Relaxed crystal structures

TlY7Ta24N48 (Cm), relaxed in r2SCANh:
{"group": "Cm", "cell": {"a": 17.097, "b": 12.576, "c": 10.275, "beta": 124.86}, "sites": [["Tl", "2a", 0, 0, 0], ["Y", "2a", 0.4952, 0, 0.9931], ["Y", "4b", 0.116, 0.1254, 0.3859], ["Y", "4b", 0.1159, 0.3751, 0.3842], ["Y", "4b", 0.4955, 0.2539, 0.9924], ["Ta", "2a", 0.136, 0, 0.8649], ["Ta", "2a", 0.3421, 0, 0.6055], ["Ta", "2a", 0.3906, 0, 0.1814], ["Ta", "2a", 0.6358, 0, 0.8654], ["Ta", "2a", 0.8456, 0, 0.6095], ["Ta", "2a", 0.8903, 0, 0.1808], ["Ta", "4b", 0.1359, 0.2501, 0.8637], ["Ta", "4b", 0.2197, 0.3756, 0.2019], ["Ta", "4b", 0.2224, 0.127, 0.2026], ["Ta", "4b", 0.264, 0.1255, 0.7752], ["Ta", "4b", 0.2642, 0.3759, 0.7748], ["Ta", "4b", 0.3412, 0.2489, 0.6], ["Ta", "4b", 0.391, 0.2496, 0.1816], ["Ta", "4b", 0.4785, 0.375, 0.5178], ["Ta", "4b", 0.4815, 0.1247, 0.5201], ["N", "2a", 0.0184, 0, 0.4188], ["N", "2a", 0.1431, 0, 0.2313], ["N", "2a", 0.2209, 0, 0.5984], ["N", "2a", 0.2441, 0, 0.0994], ["N", "2a", 0.2891, 0, 0.9143], ["N", "2a", 0.4782, 0, 0.6473], ["N", "2a", 0.5199, 0, 0.4198], ["N", "2a", 0.6467, 0, 0.2349], ["N", "2a", 0.7218, 0, 0.5986], ["N", "2a", 0.7441, 0, 0.0984], ["N", "2a", 0.7866, 0, 0.913], ["N", "2a", 0.9805, 0, 0.6508], ["N", "4b", 0.0193, 0.2499, 0.4196], ["N", "4b", 0.0929, 0.3752, 0.9533], ["N", "4b", 0.0958, 0.127, 0.9517], ["N", "4b", 0.1274, 0.1255, 0.7177], ["N", "4b", 0.1274, 0.3755, 0.719], ["N", "4b", 0.1464, 0.2505, 0.2339], ["N", "4b", 0.2216, 0.2509, 0.5984], ["N", "4b", 0.2444, 0.2501, 0.0979], ["N", "4b", 0.2891, 0.25, 0.9136], ["N", "4b", 0.3013, 0.124, 0.4565], ["N", "4b", 0.3071, 0.3758, 0.4615], ["N", "4b", 0.3669, 0.375, 0.2899], ["N", "4b", 0.3683, 0.1248, 0.2918], ["N", "4b", 0.3866, 0.1249, 0.7799], ["N", "4b", 0.3868, 0.3752, 0.7822], ["N", "4b", 0.4555, 0.3728, 0.1383], ["N", "4b", 0.4566, 0.1246, 0.1351], ["N", "4b", 0.4786, 0.2491, 0.6484]]}

PrY7Ta24N48 (Cm), relaxed in r2SCANh:
{"group": "Cm", "cell": {"a": 17.049, "b": 12.613, "c": 10.281, "beta": 124.74}, "sites": [["Pr", "2a", 0, 0, 0], ["Y", "2a", 0.4974, 0, 0.9958], ["Y", "4b", 0.3771, 0.3747, 0.6024], ["Y", "4b", 0.3776, 0.1251, 0.6037], ["Y", "4b", 0.4955, 0.2483, 0.9948], ["Ta", "2a", 0.1023, 0, 0.8062], ["Ta", "2a", 0.1505, 0, 0.3924], ["Ta", "2a", 0.3598, 0, 0.1278], ["Ta", "2a", 0.6015, 0, 0.8082], ["Ta", "2a", 0.6484, 0, 0.3875], ["Ta", "2a", 0.8563, 0, 0.1271], ["Ta", "4b", 0.0151, 0.1254, 0.4701], ["Ta", "4b", 0.0165, 0.3748, 0.4718], ["Ta", "4b", 0.1002, 0.2496, 0.8072], ["Ta", "4b", 0.1477, 0.25, 0.383], ["Ta", "4b", 0.2264, 0.3751, 0.2145], ["Ta", "4b", 0.2269, 0.1249, 0.2147], ["Ta", "4b", 0.2712, 0.3748, 0.789], ["Ta", "4b", 0.2725, 0.1251, 0.7898], ["Ta", "4b", 0.3558, 0.2502, 0.1249], ["N", "2a", 0.0111, 0, 0.3322], ["N", "2a", 0.1907, 0, 0.0711], ["N", "2a", 0.249, 0, 0.8971], ["N", "2a", 0.2698, 0, 0.391], ["N", "2a", 0.3424, 0, 0.7496], ["N", "2a", 0.4744, 0, 0.5669], ["N", "2a", 0.5104, 0, 0.3317], ["N", "2a", 0.6979, 0, 0.0743], ["N", "2a", 0.7485, 0, 0.8954], ["N", "2a", 0.7696, 0, 0.3915], ["N", "2a", 0.8378, 0, 0.7437], ["N", "2a", 0.9741, 0, 0.5663], ["N", "4b", 0.01, 0.2499, 0.3335], ["N", "4b", 0.0319, 0.1285, 0.8449], ["N", "4b", 0.0321, 0.3748, 0.8502], ["N", "4b", 0.1042, 0.3747, 0.207], ["N", "4b", 0.1058, 0.1296, 0.2108], ["N", "4b", 0.1252, 0.1242, 0.7013], ["N", "4b", 0.125, 0.3756, 0.7034], ["N", "4b", 0.1748, 0.3749, 0.5242], ["N", "4b", 0.1789, 0.1254, 0.5265], ["N", "4b", 0.1999, 0.2499, 0.0759], ["N", "4b", 0.247, 0.2488, 0.893], ["N", "4b", 0.2709, 0.2512, 0.3936], ["N", "4b", 0.3418, 0.2503, 0.7497], ["N", "4b", 0.3634, 0.1238, 0.2653], ["N", "4b", 0.3638, 0.3753, 0.2673], ["N", "4b", 0.3968, 0.3727, 0.0327], ["N", "4b", 0.3996, 0.1253, 0.0319], ["N", "4b", 0.4745, 0.2494, 0.5658]]}

ErY7Ta24N48 (Cm), relaxed in r2SCANh:
{"group": "Cm", "cell": {"a": 17.013, "b": 12.583, "c": 10.257, "beta": 124.73}, "sites": [["Er", "2a", 0, 0, 0], ["Y", "2a", 0.4993, 0, 0.9992], ["Y", "4b", 0.1187, 0.1249, 0.3905], ["Y", "4b", 0.1189, 0.375, 0.3908], ["Y", "4b", 0.4988, 0.2505, 0.9989], ["Ta", "2a", 0.1376, 0, 0.8677], ["Ta", "2a", 0.3484, 0, 0.6101], ["Ta", "2a", 0.3945, 0, 0.1852], ["Ta", "2a", 0.6384, 0, 0.8678], ["Ta", "2a", 0.8489, 0, 0.6113], ["Ta", "2a", 0.8947, 0, 0.1847], ["Ta", "4b", 0.1374, 0.2501, 0.8671], ["Ta", "4b", 0.2231, 0.125, 0.2041], ["Ta", "4b", 0.2234, 0.375, 0.2044], ["Ta", "4b", 0.2697, 0.125, 0.7806], ["Ta", "4b", 0.2699, 0.375, 0.7806], ["Ta", "4b", 0.3481, 0.2499, 0.6087], ["Ta", "4b", 0.3941, 0.2498, 0.1851], ["Ta", "4b", 0.48, 0.1249, 0.5222], ["Ta", "4b", 0.4796, 0.3751, 0.5217], ["N", "2a", 0.0216, 0, 0.4278], ["N", "2a", 0.1528, 0, 0.2435], ["N", "2a", 0.2258, 0, 0.6027], ["N", "2a", 0.2474, 0, 0.0993], ["N", "2a", 0.2992, 0, 0.9211], ["N", "2a", 0.4856, 0, 0.661], ["N", "2a", 0.5217, 0, 0.4279], ["N", "2a", 0.6539, 0, 0.2451], ["N", "2a", 0.7259, 0, 0.6026], ["N", "2a", 0.7475, 0, 0.0997], ["N", "2a", 0.7974, 0, 0.9201], ["N", "2a", 0.9858, 0, 0.6612], ["N", "4b", 0.0217, 0.2499, 0.4276], ["N", "4b", 0.0956, 0.1244, 0.9622], ["N", "4b", 0.0962, 0.3751, 0.962], ["N", "4b", 0.1323, 0.1251, 0.7289], ["N", "4b", 0.1322, 0.3747, 0.7283], ["N", "4b", 0.1537, 0.2501, 0.2451], ["N", "4b", 0.2261, 0.2503, 0.6032], ["N", "4b", 0.247, 0.2497, 0.0986], ["N", "4b", 0.2998, 0.25, 0.9215], ["N", "4b", 0.3183, 0.1249, 0.4686], ["N", "4b", 0.3194, 0.3751, 0.4692], ["N", "4b", 0.3704, 0.1252, 0.2905], ["N", "4b", 0.3705, 0.3748, 0.29], ["N", "4b", 0.392, 0.1249, 0.7869], ["N", "4b", 0.3925, 0.3761, 0.7881], ["N", "4b", 0.4642, 0.1249, 0.145], ["N", "4b", 0.4642, 0.376, 0.1438], ["N", "4b", 0.4855, 0.2499, 0.6615]]}

LaY7Ta24N48 (Cm), relaxed in r2SCANh:
{"group": "Cm", "cell": {"a": 17.059, "b": 12.618, "c": 10.285, "beta": 124.75}, "sites": [["La", "2a", 0, 0, 0], ["Y", "2a", 0.4982, 0, 0.9965], ["Y", "4b", 0.3779, 0.3747, 0.6026], ["Y", "4b", 0.3785, 0.1251, 0.6046], ["Y", "4b", 0.4963, 0.2482, 0.9955], ["Ta", "2a", 0.1034, 0, 0.806], ["Ta", "2a", 0.1517, 0, 0.3936], ["Ta", "2a", 0.3604, 0, 0.1286], ["Ta", "2a", 0.6022, 0, 0.8085], ["Ta", "2a", 0.6493, 0, 0.3884], ["Ta", "2a", 0.8563, 0, 0.1279], ["Ta", "4b", 0.0157, 0.1254, 0.4702], ["Ta", "4b", 0.0172, 0.3747, 0.472], ["Ta", "4b", 0.1009, 0.2495, 0.8075], ["Ta", "4b", 0.1488, 0.25, 0.3838], ["Ta", "4b", 0.2273, 0.3749, 0.2153], ["Ta", "4b", 0.2281, 0.1249, 0.2157], ["Ta", "4b", 0.2715, 0.3748, 0.7891], ["Ta", "4b", 0.2734, 0.1251, 0.7903], ["Ta", "4b", 0.3562, 0.2502, 0.1249], ["N", "2a", 0.0121, 0, 0.3328], ["N", "2a", 0.1924, 0, 0.0721], ["N", "2a", 0.25, 0, 0.8975], ["N", "2a", 0.2708, 0, 0.3919], ["N", "2a", 0.3435, 0, 0.7505], ["N", "2a", 0.4752, 0, 0.5678], ["N", "2a", 0.5111, 0, 0.3322], ["N", "2a", 0.6995, 0, 0.0756], ["N", "2a", 0.749, 0, 0.8957], ["N", "2a", 0.7705, 0, 0.3924], ["N", "2a", 0.8383, 0, 0.7444], ["N", "2a", 0.975, 0, 0.5668], ["N", "4b", 0.011, 0.2498, 0.3343], ["N", "4b", 0.0331, 0.1287, 0.845], ["N", "4b", 0.0331, 0.3747, 0.8513], ["N", "4b", 0.1051, 0.3747, 0.2076], ["N", "4b", 0.1071, 0.1301, 0.2117], ["N", "4b", 0.126, 0.1242, 0.7012], ["N", "4b", 0.1256, 0.3758, 0.7035], ["N", "4b", 0.1757, 0.3749, 0.5248], ["N", "4b", 0.1804, 0.1254, 0.5273], ["N", "4b", 0.2014, 0.2499, 0.077], ["N", "4b", 0.2476, 0.2487, 0.893], ["N", "4b", 0.2719, 0.2514, 0.3945], ["N", "4b", 0.3428, 0.2505, 0.7507], ["N", "4b", 0.3645, 0.1238, 0.2664], ["N", "4b", 0.3647, 0.3753, 0.2685], ["N", "4b", 0.3969, 0.3724, 0.0337], ["N", "4b", 0.4002, 0.1255, 0.0326], ["N", "4b", 0.4753, 0.2495, 0.5664]]}

Y7ScTa24N48 (Cm), relaxed in r2SCANh:
{"group": "Cm", "cell": {"a": 17.008, "b": 12.57, "c": 10.238, "beta": 124.72}, "sites": [["Y", "2a", 0, 0, 0], ["Y", "4b", 0.0029, 0.2526, 0.0022], ["Y", "4b", 0.3805, 0.3753, 0.6087], ["Y", "4b", 0.3812, 0.1248, 0.6093], ["Sc", "2a", 0.4894, 0, 0.9831], ["Ta", "2a", 0.1051, 0, 0.8153], ["Ta", "2a", 0.1511, 0, 0.3867], ["Ta", "2a", 0.3636, 0, 0.1314], ["Ta", "2a", 0.604, 0, 0.8177], ["Ta", "2a", 0.6466, 0, 0.3766], ["Ta", "2a", 0.8606, 0, 0.131], ["Ta", "4b", 0.0191, 0.1246, 0.4776], ["Ta", "4b", 0.0213, 0.3755, 0.48], ["Ta", "4b", 0.1068, 0.2489, 0.8156], ["Ta", "4b", 0.1534, 0.2499, 0.3958], ["Ta", "4b", 0.2301, 0.1252, 0.2185], ["Ta", "4b", 0.2295, 0.375, 0.2182], ["Ta", "4b", 0.2761, 0.3754, 0.7947], ["Ta", "4b", 0.2771, 0.1257, 0.7959], ["Ta", "4b", 0.3652, 0.2507, 0.1349], ["N", "2a", 0.0146, 0, 0.3404], ["N", "2a", 0.2003, 0, 0.078], ["N", "2a", 0.2524, 0, 0.8994], ["N", "2a", 0.2747, 0, 0.3971], ["N", "2a", 0.3509, 0, 0.7604], ["N", "2a", 0.4787, 0, 0.5725], ["N", "2a", 0.5134, 0, 0.3396], ["N", "2a", 0.7091, 0, 0.0828], ["N", "2a", 0.752, 0, 0.898], ["N", "2a", 0.7738, 0, 0.3976], ["N", "2a", 0.8459, 0, 0.7548], ["N", "2a", 0.978, 0, 0.5715], ["N", "4b", 0.0154, 0.2496, 0.3387], ["N", "4b", 0.0355, 0.1244, 0.8541], ["N", "4b", 0.0347, 0.3797, 0.8591], ["N", "4b", 0.107, 0.378, 0.2106], ["N", "4b", 0.1083, 0.1242, 0.2139], ["N", "4b", 0.1295, 0.1258, 0.7094], ["N", "4b", 0.1295, 0.3741, 0.7123], ["N", "4b", 0.1795, 0.3759, 0.5305], ["N", "4b", 0.1845, 0.1241, 0.5338], ["N", "4b", 0.1962, 0.2501, 0.0756], ["N", "4b", 0.2544, 0.2488, 0.9035], ["N", "4b", 0.2735, 0.2509, 0.3953], ["N", "4b", 0.3464, 0.2504, 0.7543], ["N", "4b", 0.3675, 0.1256, 0.2691], ["N", "4b", 0.368, 0.3734, 0.272], ["N", "4b", 0.4041, 0.3754, 0.0384], ["N", "4b", 0.4065, 0.1222, 0.0364], ["N", "4b", 0.4781, 0.2494, 0.5729]]}

Y7InTa24N48 (Cm), relaxed in r2SCANh:
{"group": "Cm", "cell": {"a": 17.035, "b": 12.573, "c": 10.248, "beta": 124.72}, "sites": [["Y", "2a", 0, 0, 0], ["Y", "4b", 0.0009, 0.2539, 0.0012], ["Y", "4b", 0.3807, 0.125, 0.6082], ["Y", "4b", 0.3809, 0.3751, 0.6093], ["In", "2a", 0.492, 0, 0.9869], ["Ta", "2a", 0.1053, 0, 0.814], ["Ta", "2a", 0.1519, 0, 0.3864], ["Ta", "2a", 0.3615, 0, 0.1298], ["Ta", "2a", 0.6057, 0, 0.8168], ["Ta", "2a", 0.6476, 0, 0.3796], ["Ta", "2a", 0.8607, 0, 0.1304], ["Ta", "4b", 0.0178, 0.1248, 0.4755], ["Ta", "4b", 0.0203, 0.3754, 0.4786], ["Ta", "4b", 0.1064, 0.2492, 0.8148], ["Ta", "4b", 0.1533, 0.2497, 0.3939], ["Ta", "4b", 0.2313, 0.1254, 0.2187], ["Ta", "4b", 0.2312, 0.3756, 0.2197], ["Ta", "4b", 0.2745, 0.126, 0.7919], ["Ta", "4b", 0.2763, 0.3753, 0.7937], ["Ta", "4b", 0.3624, 0.2501, 0.133], ["N", "2a", 0.0154, 0, 0.3414], ["N", "2a", 0.2048, 0, 0.0796], ["N", "2a", 0.252, 0, 0.8963], ["N", "2a", 0.2747, 0, 0.3967], ["N", "2a", 0.35, 0, 0.7582], ["N", "2a", 0.4788, 0, 0.5741], ["N", "2a", 0.5139, 0, 0.3399], ["N", "2a", 0.71, 0, 0.0826], ["N", "2a", 0.7522, 0, 0.897], ["N", "2a", 0.7741, 0, 0.3971], ["N", "2a", 0.8471, 0, 0.7556], ["N", "2a", 0.9778, 0, 0.573], ["N", "4b", 0.0155, 0.2496, 0.34], ["N", "4b", 0.0376, 0.1246, 0.8573], ["N", "4b", 0.0377, 0.3764, 0.8587], ["N", "4b", 0.1081, 0.3771, 0.2104], ["N", "4b", 0.1087, 0.1246, 0.2133], ["N", "4b", 0.1285, 0.1255, 0.7068], ["N", "4b", 0.1296, 0.3746, 0.7099], ["N", "4b", 0.1817, 0.3759, 0.5302], ["N", "4b", 0.1865, 0.1243, 0.5337], ["N", "4b", 0.2033, 0.2502, 0.0789], ["N", "4b", 0.2533, 0.2489, 0.8996], ["N", "4b", 0.2738, 0.2509, 0.3959], ["N", "4b", 0.3474, 0.2503, 0.7554], ["N", "4b", 0.3685, 0.1255, 0.2737], ["N", "4b", 0.3689, 0.3745, 0.2746], ["N", "4b", 0.4033, 0.1243, 0.0389], ["N", "4b", 0.4033, 0.3752, 0.0389], ["N", "4b", 0.4781, 0.2495, 0.5741]]}

Y7GaTa24N48 (Cm), relaxed in r2SCANh:
{"group": "Cm", "cell": {"a": 17.121, "b": 12.558, "c": 10.252, "beta": 124.77}, "sites": [["Y", "2a", 0, 0, 0], ["Y", "4b", 0.0008, 0.2583, 0.9946], ["Y", "4b", 0.1226, 0.1245, 0.3918], ["Y", "4b", 0.1254, 0.3737, 0.4005], ["Ga", "2a", 0.5122, 0, 0.087], ["Ta", "2a", 0.1407, 0, 0.8734], ["Ta", "2a", 0.3582, 0, 0.6351], ["Ta", "2a", 0.3903, 0, 0.1902], ["Ta", "2a", 0.6372, 0, 0.8769], ["Ta", "2a", 0.8474, 0, 0.6137], ["Ta", "2a", 0.8958, 0, 0.189], ["Ta", "4b", 0.1425, 0.2499, 0.873], ["Ta", "4b", 0.2263, 0.1246, 0.2135], ["Ta", "4b", 0.2266, 0.3723, 0.2098], ["Ta", "4b", 0.2707, 0.1236, 0.7832], ["Ta", "4b", 0.2714, 0.3751, 0.7868], ["Ta", "4b", 0.3437, 0.2487, 0.6017], ["Ta", "4b", 0.3969, 0.2537, 0.1895], ["Ta", "4b", 0.4874, 0.1247, 0.5275], ["Ta", "4b", 0.4903, 0.3752, 0.5297], ["N", "2a", 0.0263, 0, 0.4255], ["N", "2a", 0.1501, 0, 0.2406], ["N", "2a", 0.2291, 0, 0.61], ["N", "2a", 0.2476, 0, 0.1082], ["N", "2a", 0.2907, 0, 0.9238], ["N", "2a", 0.4858, 0, 0.6568], ["N", "2a", 0.5248, 0, 0.4275], ["N", "2a", 0.6442, 0, 0.2345], ["N", "2a", 0.7273, 0, 0.6096], ["N", "2a", 0.7493, 0, 0.11], ["N", "2a", 0.7976, 0, 0.9267], ["N", "2a", 0.9828, 0, 0.6514], ["N", "4b", 0.0257, 0.2508, 0.4241], ["N", "4b", 0.098, 0.1252, 0.9573], ["N", "4b", 0.1004, 0.3719, 0.9568], ["N", "4b", 0.1334, 0.1247, 0.7242], ["N", "4b", 0.1336, 0.3743, 0.7255], ["N", "4b", 0.1508, 0.2494, 0.2398], ["N", "4b", 0.2271, 0.2492, 0.6067], ["N", "4b", 0.2506, 0.2496, 0.1073], ["N", "4b", 0.2962, 0.2489, 0.9242], ["N", "4b", 0.3018, 0.3774, 0.4601], ["N", "4b", 0.3092, 0.1224, 0.4652], ["N", "4b", 0.3739, 0.1255, 0.2967], ["N", "4b", 0.3744, 0.3739, 0.2995], ["N", "4b", 0.3904, 0.1273, 0.783], ["N", "4b", 0.3919, 0.3752, 0.7869], ["N", "4b", 0.4614, 0.3743, 0.142], ["N", "4b", 0.4645, 0.1201, 0.1404], ["N", "4b", 0.4824, 0.2512, 0.6512]]}

LuY7Ta24N48 (Cm), relaxed in r2SCANh:
{"group": "Cm", "cell": {"a": 17.012, "b": 12.581, "c": 10.252, "beta": 124.73}, "sites": [["Lu", "2a", 0, 0, 0], ["Y", "2a", 0.498, 0, 0.9974], ["Y", "4b", 0.1171, 0.1249, 0.3883], ["Y", "4b", 0.1174, 0.3751, 0.3889], ["Y", "4b", 0.497, 0.2508, 0.9968], ["Ta", "2a", 0.1359, 0, 0.8658], ["Ta", "2a", 0.3469, 0, 0.6089], ["Ta", "2a", 0.393, 0, 0.1831], ["Ta", "2a", 0.6372, 0, 0.8661], ["Ta", "2a", 0.8481, 0, 0.6115], ["Ta", "2a", 0.8934, 0, 0.1822], ["Ta", "4b", 0.1354, 0.2501, 0.8648], ["Ta", "4b", 0.2216, 0.125, 0.2023], ["Ta", "4b", 0.222, 0.3751, 0.2026], ["Ta", "4b", 0.2681, 0.1251, 0.7786], ["Ta", "4b", 0.2683, 0.3749, 0.7788], ["Ta", "4b", 0.3463, 0.2499, 0.606], ["Ta", "4b", 0.3923, 0.2497, 0.1828], ["Ta", "4b", 0.4779, 0.3752, 0.5194], ["Ta", "4b", 0.4787, 0.1249, 0.5203], ["N", "2a", 0.0199, 0, 0.4255], ["N", "2a", 0.1506, 0, 0.241], ["N", "2a", 0.2241, 0, 0.6006], ["N", "2a", 0.2459, 0, 0.0977], ["N", "2a", 0.2973, 0, 0.919], ["N", "2a", 0.4841, 0, 0.6588], ["N", "2a", 0.5201, 0, 0.4259], ["N", "2a", 0.6523, 0, 0.2432], ["N", "2a", 0.7243, 0, 0.6004], ["N", "2a", 0.7461, 0, 0.0986], ["N", "2a", 0.7936, 0, 0.9172], ["N", "2a", 0.9844, 0, 0.6589], ["N", "4b", 0.0201, 0.2498, 0.4254], ["N", "4b", 0.0937, 0.124, 0.9603], ["N", "4b", 0.0947, 0.3751, 0.9599], ["N", "4b", 0.1305, 0.3744, 0.7259], ["N", "4b", 0.1307, 0.1252, 0.7269], ["N", "4b", 0.1521, 0.2501, 0.2433], ["N", "4b", 0.2247, 0.2505, 0.6016], ["N", "4b", 0.2451, 0.2495, 0.0964], ["N", "4b", 0.2987, 0.25, 0.92], ["N", "4b", 0.3164, 0.1248, 0.4663], ["N", "4b", 0.318, 0.3752, 0.4674], ["N", "4b", 0.3689, 0.1253, 0.2885], ["N", "4b", 0.3689, 0.3746, 0.2876], ["N", "4b", 0.3904, 0.1247, 0.7848], ["N", "4b", 0.3911, 0.3768, 0.7868], ["N", "4b", 0.4625, 0.1248, 0.1429], ["N", "4b", 0.4625, 0.3767, 0.1407], ["N", "4b", 0.4838, 0.2499, 0.6596]]}
